Relaxed surfaces of Sr2CaTi3O9 (P4/mmm)

Miller indices refer to the conventional cell with roughly a = 3.9 Å, c = 11.8 Å. A slab's termination, or an adsorbate's site, needn't be the most stable one. Unless it was free, the lattice is the bulk crystal's, which may come from another functional.

A (110) slab (4 Ca, 36 O, 8 Sr and 12 Ti atoms), relaxed in r2SCAN+rVV10 with the first 24 atoms held:
60
Lattice="5.4863 0 0 0 11.6334 0 0 0 26.3727" pbc="T T F"
Ca 0 0 11.815
O 2.743 0 11.815
Ti 2.743 1.906 11.815
Sr 0 3.859 11.815
O 2.743 3.863 11.815
Ti 2.743 5.817 11.815
Sr 0 7.774 11.815
O 2.743 7.77 11.815
Ti 2.743 9.728 11.815
O 1.372 1.887 13.186
O 4.115 1.887 13.186
O 1.372 5.817 13.186
O 4.115 5.817 13.186
O 1.372 9.746 13.186
O 4.115 9.746 13.186
O 0 0 14.558
Ca 2.743 0 14.558
Ti 0 1.906 14.558
O 0 3.863 14.558
Sr 2.743 3.859 14.558
Ti 0 5.817 14.558
O 0 7.77 14.558
Sr 2.743 7.774 14.558
Ti 0 9.728 14.558
O 3.883 5.817 7.997
O 1.708 1.772 8.111
O 1.708 9.861 8.111
O 5.134 0 8.854
O 0.048 3.835 8.997
Sr 2.754 3.849 9.041
O 0.048 7.798 8.997
Sr 2.754 7.785 9.041
Ti 0.246 1.857 9.053
Ti 5.263 5.817 9.07
Ti 0.246 9.777 9.053
Ca 2.849 0 9.225
O 3.854 1.947 10.271
O 1.598 5.817 10.25
O 3.854 9.687 10.271
O 4.325 5.817 10.617
O 1.088 1.759 10.66
O 1.088 9.874 10.66
O 3.831 1.759 15.712
O 3.831 9.874 15.712
O 1.582 5.817 15.756
O 1.111 1.947 16.102
O 4.341 5.817 16.122
O 1.111 9.687 16.102
Ca 0.106 0 17.147
Ti 2.989 1.857 17.319
Sr 0.011 3.849 17.332
Ti 2.52 5.817 17.303
Sr 0.011 7.785 17.332
Ti 2.989 9.777 17.319
O 2.791 3.835 17.376
O 2.791 7.798 17.376
O 2.39 0 17.519
O 4.451 1.772 18.262
O 4.451 9.861 18.262
O 1.14 5.817 18.376

A (103) slab (4 Ca, 36 O, 8 Sr and 12 Ti atoms), relaxed in r2SCAN+rVV10 with the first 24 atoms held:
60
Lattice="3.8794 0 0 0 16.4556 0 0 0 26.4173" pbc="T T F"
Sr 0 2.752 11.837
Ti 1.94 5.505 11.848
Ca 0 8.224 11.824
O 0 10.93 11.788
Ti 1.94 10.944 11.801
Sr 0 13.696 11.811
O 0 16.452 11.824
Ti 1.94 16.452 11.824
O 0 5.518 11.861
O 1.94 1.378 13.206
O 1.94 4.146 13.232
O 1.94 6.852 13.196
O 1.94 9.559 13.159
O 1.94 12.327 13.185
O 1.94 15.08 13.196
O 0 8.187 14.53
Ti 1.94 8.2 14.544
Sr 0 0.008 14.58
O 0 2.775 14.603
Ti 1.94 2.761 14.59
Ca 0 5.481 14.567
Sr 0 10.953 14.554
O 0 13.708 14.567
Ti 1.94 13.708 14.567
O 1.94 1.116 8.023
O 1.94 6.674 8.079
O 1.94 11.885 8.133
O 0 2.956 8.919
O 0 13.824 8.872
Ti 1.94 2.527 9.039
O 0 8.505 9.002
Ti 1.94 13.381 9.015
Sr 0 5.478 9.094
Ti 1.94 8.089 9.1
Sr 0 16.373 9.08
Ca 0 10.858 9.194
O 1.94 9.899 10.24
O 1.94 4.375 10.313
O 1.94 15.29 10.313
O 1.94 1.601 10.603
O 1.94 12.571 10.632
O 1.94 7.189 10.686
O 1.94 4.432 15.681
O 1.94 9.816 15.769
O 1.94 15.331 15.812
O 1.94 1.658 16.12
O 1.94 7.074 16.083
O 1.94 12.576 16.092
Ca 0 2.642 17.207
Ti 1.94 5.199 17.313
Sr 0 8.152 17.295
Ti 1.94 10.742 17.337
Sr 0 13.69 17.31
Ti 1.94 16.292 17.368
O 0 0.287 17.467
O 0 5.616 17.472
O 0 11.166 17.458
O 1.94 3.683 18.183
O 1.94 9.336 18.36
O 1.94 14.89 18.392

A (001) slab (1 Ca, 9 O, 2 Sr and 3 Ti atoms), relaxed in r2SCAN+rVV10 with the first 5 atoms held:
15
Lattice="3.8794 0 0 0 3.8794 0 0 0 25.08" pbc="T T F"
Sr 0 0 11.615
O 1.94 1.94 11.611
O 1.94 0 13.587
O 0 1.94 13.587
Ti 1.94 1.94 13.568
O 1.94 1.94 7.683
Sr 0 0 7.88
O 1.94 0 9.637
O 0 1.94 9.637
Ti 1.94 1.94 9.6
O 1.94 1.94 15.513
Ca 0 0 15.705
Ti 1.94 1.94 17.307
O 1.94 0 17.371
O 0 1.94 17.371

A (100) slab (3 Ca, 27 O, 6 Sr and 9 Ti atoms), relaxed in r2SCAN+rVV10 with the first 15 atoms held:
45
Lattice="3.8794 0 0 0 11.6334 0 0 0 25.0986" pbc="T T F"
Ca 0 0 11.579
O 1.94 1.887 11.579
Sr 0 3.859 11.579
O 1.94 5.817 11.579
Sr 0 7.774 11.579
O 1.94 9.746 11.579
O 1.94 0 13.519
O 0 1.887 13.519
Ti 1.94 1.906 13.519
O 1.94 3.863 13.519
O 0 5.817 13.519
Ti 1.94 5.817 13.519
O 1.94 7.77 13.519
O 0 9.746 13.519
Ti 1.94 9.728 13.519
O 1.94 1.919 7.684
O 1.94 5.817 7.658
O 1.94 9.715 7.684
Sr 0 3.846 7.85
Sr 0 7.787 7.85
Ca 0 0 8.073
O 1.94 0 9.606
O 0 1.875 9.63
Ti 1.94 1.923 9.582
O 1.94 3.866 9.62
O 0 5.817 9.604
Ti 1.94 5.817 9.563
O 1.94 7.767 9.62
Ti 1.94 9.71 9.582
O 0 9.758 9.63
O 1.94 1.94 15.488
O 1.94 5.817 15.494
O 1.94 9.693 15.488
Sr 0 3.866 15.565
Sr 0 7.767 15.565
Ca 0 0 15.782
O 1.94 0 17.346
Ti 1.94 1.946 17.308
Ti 1.94 5.817 17.328
Ti 1.94 9.687 17.308
O 0 1.898 17.382
O 1.94 3.87 17.418
O 0 5.817 17.418
O 1.94 7.763 17.418
O 0 9.736 17.382

A (001) slab (2 Ca, 18 O, 4 Sr and 6 Ti atoms), relaxed in r2SCAN+rVV10 with the first 16 atoms held:
30
Lattice="3.8794 0 0 0 7.7588 0 0 0 27.0334" pbc="T T F"
O 1.94 0 11.63
O 0 1.94 11.63
Ti 1.94 1.94 11.611
O 1.94 3.879 11.63
O 0 5.819 11.63
Ti 1.94 5.819 11.611
Ca 0 0 13.517
O 1.94 1.94 13.517
Ca 0 3.879 13.517
O 1.94 5.819 13.517
O 1.94 0 15.404
O 0 1.94 15.404
Ti 1.94 1.94 15.423
O 1.94 3.879 15.404
O 0 5.819 15.404
Ti 1.94 5.819 15.423
O 0 1.47 7.591
Ti 1.94 1.974 7.796
O 1.94 3.66 7.817
Sr 0 4.138 9.535
O 1.94 1.689 9.594
O 1.94 5.913 9.708
Sr 0 7.707 9.799
Sr 0 3.827 17.235
O 1.94 2.033 17.326
O 1.94 5.569 17.44
Sr 0 0.258 17.498
Ti 1.94 5.853 19.237
O 1.94 7.539 19.216
O 0 5.35 19.442

A (110) slab (6 Ca, 54 O, 12 Sr and 18 Ti atoms), relaxed in r2SCAN+rVV10 with the first 36 atoms held:
90
Lattice="5.4863 0 0 0 11.6334 0 0 0 31.859" pbc="T T F"
O 1.372 1.887 13.186
O 4.115 1.887 13.186
O 1.372 5.817 13.186
O 4.115 5.817 13.186
O 1.372 9.746 13.186
O 4.115 9.746 13.186
O 0 0 14.558
Ca 2.743 0 14.558
Ti 0 1.906 14.558
O 0 3.863 14.558
Sr 2.743 3.859 14.558
Ti 0 5.817 14.558
O 0 7.77 14.558
Sr 2.743 7.774 14.558
Ti 0 9.728 14.558
O 1.372 1.887 15.93
O 4.115 1.887 15.93
O 1.372 5.817 15.93
O 4.115 5.817 15.93
O 1.372 9.746 15.93
O 4.115 9.746 15.93
Ca 0 0 17.301
O 2.743 0 17.301
Ti 2.743 1.906 17.301
Sr 0 3.859 17.301
O 2.743 3.863 17.301
Ti 2.743 5.817 17.301
Sr 0 7.774 17.301
O 2.743 7.77 17.301
Ti 2.743 9.728 17.301
O 1.372 1.887 18.673
O 4.115 1.887 18.673
O 1.372 5.817 18.673
O 4.115 5.817 18.673
O 1.372 9.746 18.673
O 4.115 9.746 18.673
O 3.927 5.817 7.984
O 1.725 1.767 8.119
O 1.725 9.867 8.119
O 5.109 0 8.787
O 0.078 3.82 9.035
Sr 2.768 3.855 9.007
O 0.078 7.813 9.035
Sr 2.768 7.779 9.007
Ti 0.265 1.825 9.069
Ti 5.279 5.817 9.096
Ti 0.265 9.808 9.069
Ca 2.857 0 9.233
O 1.607 5.817 10.218
O 3.877 1.982 10.265
O 3.877 9.651 10.265
O 4.318 5.817 10.62
O 1.119 1.648 10.668
O 1.119 9.986 10.668
O 2.91 0 11.841
Ti 2.788 1.902 11.785
Sr 5.483 3.821 11.818
O 2.68 3.861 11.79
Ti 2.692 5.817 11.791
O 2.68 7.773 11.79
Sr 5.483 7.812 11.818
Ti 2.788 9.732 11.785
Ca 0.031 0 12.027
Ca 2.774 0 19.832
O 0.167 0 20.018
Sr 2.74 3.821 20.041
Sr 2.74 7.812 20.041
Ti 0.045 1.902 20.074
O 5.423 3.861 20.069
Ti 5.435 5.817 20.068
O 5.423 7.773 20.069
Ti 0.045 9.732 20.074
O 3.862 1.648 21.191
O 1.575 5.817 21.239
O 3.862 9.986 21.191
O 1.134 1.982 21.594
O 4.35 5.817 21.641
O 1.134 9.651 21.594
Ca 0.114 0 22.626
Ti 3.009 1.825 22.79
O 2.821 3.82 22.824
Ti 2.536 5.817 22.763
O 2.821 7.813 22.824
Ti 3.009 9.808 22.79
Sr 0.025 3.855 22.852
Sr 0.025 7.779 22.852
O 2.366 0 23.072
O 4.468 1.767 23.74
O 4.468 9.867 23.74
O 1.184 5.817 23.875
